LiCuInAlS4 (I-4)

LiCuInAlS4 was modelled from Cu2InAlTe4 (I-4; itself a constructed crystal) by replacing 50% of the Cu by Li in an ordered pattern, then replacing Te by S.

HSE06: hybrid DFT (our DFT code), gave the structure
r2SCAN: meta-GGA DFT (our DFT code), relaxed for itself
r2SCAN+SOC: meta-GGA DFT (our DFT code), relaxed for itself

Computing times, on virtual CPUs of a shared AMD EPYC server
Method | k-points | One run
HSE06 (our DFT code) | 3×3×3 | 43 s on 1 CPU
r2SCAN (our DFT code) | 6×6×6 | 46 s on 1 CPU
r2SCAN+SOC (our DFT code) | 6×6×6 | 88 s on 1 CPU
revPBE0 (our DFT code) | 3×3×3 | 43 s on 1 CPU
One run is the wall time to compute the 8-atom cell from scratch, at fixed geometry with those k-points, plus any analysis of its bands, orbitals and charges, which differs between methods. Semilocal runs correct the energies, forces and stresses of HSE06 (our DFT code) and revPBE0 (our DFT code) for a coarse k-mesh, and a single run's time leaves them out.

The formation energy's elemental references include the S8 molecule. The HSE06 k-mesh is coarse, which can put its gap about 0.05 eV off.

Property | Method and value
Band gap (eV) | HSE06 gives 2.83, r2SCAN gives 1.86, r2SCAN+SOC gives 1.86
Formation energy (eV/atom) | HSE06 gives −1.029, r2SCAN gives −1.066, r2SCAN+SOC gives −1.065
Volume per atom (Å³) | HSE06 gives 20.54, r2SCAN gives 20.34, r2SCAN+SOC gives 20.34
Harmonic-mean electron mass (m_e) | r2SCAN gives 0.293, r2SCAN+SOC gives 0.293
Harmonic-mean hole mass (m_e) | r2SCAN gives 1.23, r2SCAN+SOC gives 1.23

In HSE06 the gap is direct. vdW-DF2 typically makes a semiconductor's gap 1.0 eV too narrow. VdW-DF2 in the program VASP disagrees on the band gap, giving 1.07 eV. PBEsol in our DFT code disagrees on the harmonic-mean hole mass, giving 0.89 m_e.

At 0 K, HSE06 finds no imaginary vibration at the zone centre.

The crystal is tetragonal, I-4 (No. 82), with a = 5.485 Å, c = 10.922 Å. Its sites are Al 2c (0, 1/2, 1/4); Li 2a (0, 0, 0); Cu 2d (1/2, 0, 1/4); In 2b (0, 0, 1/2); S 8g (0.248, 0.263, 0.3658). Li has 4 S at 2.40 Å; Al has 4 S at 2.27 Å; In has 4 S at 2.47 Å.